Relaxed structures: Fm-3m Ba2MgWO6(110) on Pm-3m SrTiO3(110)

1 cell of Ba2MgWO6(110) on 2 of SrTiO3(110), with [1-10] along [1-10]; the film is strained by −3.4% and −3.4% in the plane and +2.2% along its normal. The learned potential PET-MAD placed the film on the substrate, for up to three pairs of terminations. DFT then relaxed up to 6 Å on each side of the interface, with the rest of the substrate held and the rest of the film rigid, and the same atoms of each slab alone.

The interface (14 Ba, 7 Mg, 84 O, 14 Sr, 14 Ti and 7 W atoms), relaxed in r2SCAN+rVV10:
140
Lattice="0 5.5182 0 -7.804 0 0 0 0 53.76" pbc="T T F"
O -5.85 4.438 6.87
O -1.948 4.438 6.87
O -7.802 2.602 7.776
O -3.9 2.602 7.776
Ti -5.852 3.034 7.899
Ti -1.95 3.034 7.899
Sr -7.802 0.075 7.952
Sr -3.901 0.075 7.952
O -5.852 1.203 9.189
O -1.95 1.203 9.189
O -5.854 3.964 9.449
O -1.952 3.964 9.449
Ti -5.851 0.065 10.676
Ti -1.949 0.065 10.676
Sr -7.803 2.793 10.723
Sr -3.901 2.793 10.723
O -3.902 5.502 10.684
O 0 5.502 10.684
O -5.853 1.38 12.069
O -1.951 1.38 12.069
O -5.853 4.139 12.069
O -1.951 4.139 12.069
Sr -3.902 0 13.449
Sr 0 0 13.449
Ti -5.853 2.759 13.449
O -3.902 2.759 13.449
Ti -1.951 2.759 13.449
O 0 2.759 13.449
O -5.853 1.38 14.828
O -1.951 1.38 14.828
O -5.853 4.139 14.828
O -1.951 4.139 14.828
Ti -5.853 0 16.208
O -3.902 0 16.208
Ti -1.951 0 16.208
O 0 0 16.208
Sr -3.902 2.759 16.208
Sr 0 2.759 16.208
O -5.853 1.38 17.587
O -1.951 1.38 17.587
O -5.853 4.139 17.587
O -1.951 4.139 17.587
Sr -3.902 0 18.967
Sr 0 0 18.967
Ti -5.853 2.759 18.967
O -3.902 2.759 18.967
Ti -1.951 2.759 18.967
O 0 2.759 18.967
O -5.817 4.16 20.309
O -1.985 4.178 20.263
O -5.902 1.405 20.405
O -1.895 1.41 20.409
Sr -3.876 2.742 21.625
Ti -5.909 0.042 21.713
O -3.899 0.092 21.694
O -7.791 5.37 21.727
Sr -0.041 2.744 21.751
Ti -1.968 5.5 21.754
O -2.054 3.884 22.896
O -5.641 4.001 22.979
O -1.863 1.142 23.255
O -5.976 1.198 23.264
Sr -3.973 0.017 24.269
O -7.737 2.899 24.396
Ti -5.828 2.948 24.414
Ti -1.994 2.863 24.532
O -3.922 2.389 24.616
Sr -0.102 0.026 24.651
O -2.319 4.34 25.385
O -5.649 4.198 25.747
O -1.339 1.985 26.388
O -0.777 4.985 26.999
Ba -2.986 3.735 27.807
W -1.048 0.987 27.939
O -6.862 1.156 27.932
O -3.017 0.895 28.022
Ba -6.812 3.761 28.086
Mg -4.946 0.993 28.344
O -1.055 2.426 29.27
O -1.03 5.303 29.507
O -4.888 2.431 29.625
O -4.961 5.068 29.598
Ba -2.909 1.019 30.947
Mg -1.031 3.8 30.911
Ba -6.947 1.019 30.977
O -6.825 3.75 30.99
W -4.914 3.767 31.02
O -3.029 3.782 31.003
O -4.927 2.435 32.374
O -4.934 5.128 32.351
O -1.022 2.355 32.518
O -1.033 5.201 32.516
O -6.933 1.028 33.898
Mg -4.928 1.018 33.9
O -2.924 1.007 33.9
W -1.027 1.018 33.9
Ba -6.861 3.779 33.901
Ba -2.997 3.776 33.901
O -1.018 2.352 35.284
O -1.035 5.201 35.283
O -4.935 2.442 35.435
O -4.924 5.114 35.436
Ba -6.899 1.017 36.819
Ba -2.959 1.02 36.82
O -6.826 3.766 36.819
W -4.929 3.777 36.818
O -3.031 3.787 36.816
Mg -1.026 3.777 36.818
O -4.937 2.442 38.201
O -4.92 5.111 38.203
O -1.022 2.355 38.354
O -1.033 5.201 38.353
O -6.933 1.028 39.734
Mg -4.928 1.018 39.736
O -2.924 1.007 39.737
W -1.027 1.018 39.736
Ba -6.861 3.779 39.738
Ba -2.997 3.776 39.737
O -1.018 2.352 41.121
O -1.035 5.201 41.119
O -4.935 2.442 41.271
O -4.924 5.114 41.273
W -4.928 3.778 42.618
O -3.032 3.771 42.65
Ba -6.967 1.018 42.692
Ba -2.888 1.018 42.693
O -6.824 3.78 42.65
Mg -1.026 3.777 42.699
O -4.932 2.475 44.045
O -4.926 5.075 44.048
O -1.025 2.352 44.218
O -1.027 5.201 44.215
Mg -4.926 1.017 45.276
Ba -6.989 3.775 45.575
Ba -2.863 3.776 45.574
O -6.845 1.014 45.663
O -3.008 1.017 45.671
W -1.024 1.017 45.788
O -1.024 2.415 46.897
O -1.027 5.132 46.893

The strained slab of Fm-3m Ba2MgWO6(110) alone (14 Ba, 7 Mg, 42 O and 7 W atoms), relaxed in r2SCAN+rVV10:
70
Lattice="0 5.5182 0 -7.804 0 0 0 0 33.6" pbc="T T F"
O -1.03 2.417 6.708
O -1.031 5.144 6.708
W -1.03 1.022 7.816
O -6.85 1.021 7.948
O -3.015 1.022 7.949
Ba -6.986 3.781 8.036
Ba -2.879 3.78 8.036
Mg -4.933 1.022 8.35
O -1.03 2.358 9.397
O -1.03 5.204 9.397
O -4.934 2.481 9.568
O -4.932 5.082 9.569
Ba -6.978 1.022 10.915
Ba -2.887 1.022 10.914
Mg -1.031 3.782 10.913
O -6.829 3.782 10.967
W -4.933 3.781 11.002
O -3.037 3.781 10.966
O -4.931 2.433 12.332
O -4.933 5.129 12.333
O -1.027 2.36 12.499
O -1.037 5.206 12.497
O -6.937 1.032 13.879
Mg -4.933 1.023 13.881
O -2.928 1.012 13.881
W -1.031 1.023 13.881
Ba -6.865 3.784 13.882
Ba -3.002 3.781 13.882
O -1.022 2.357 15.265
O -1.039 5.206 15.264
O -4.939 2.446 15.416
O -4.929 5.119 15.417
Ba -6.904 1.022 16.8
Ba -2.963 1.025 16.801
O -6.83 3.771 16.8
W -4.933 3.782 16.799
O -3.035 3.792 16.797
Mg -1.031 3.782 16.799
O -4.941 2.447 18.182
O -4.924 5.116 18.184
O -1.027 2.36 18.335
O -1.037 5.206 18.334
O -6.937 1.032 19.715
Mg -4.933 1.023 19.718
O -2.928 1.012 19.718
W -1.031 1.023 19.717
Ba -6.865 3.784 19.719
Ba -3.002 3.781 19.718
O -1.022 2.357 21.102
O -1.039 5.206 21.101
O -4.939 2.446 21.252
O -4.929 5.119 21.254
O -6.828 3.785 22.631
W -4.932 3.783 22.599
O -3.037 3.776 22.631
Ba -6.971 1.023 22.673
Ba -2.892 1.023 22.674
Mg -1.03 3.782 22.68
O -4.936 2.48 24.026
O -4.93 5.08 24.029
O -1.03 2.357 24.199
O -1.032 5.206 24.196
Mg -4.93 1.022 25.258
O -6.849 1.019 25.644
Ba -6.993 3.78 25.556
Ba -2.867 3.78 25.555
O -3.012 1.022 25.652
W -1.028 1.022 25.769
O -1.028 2.42 26.878
O -1.031 5.137 26.874
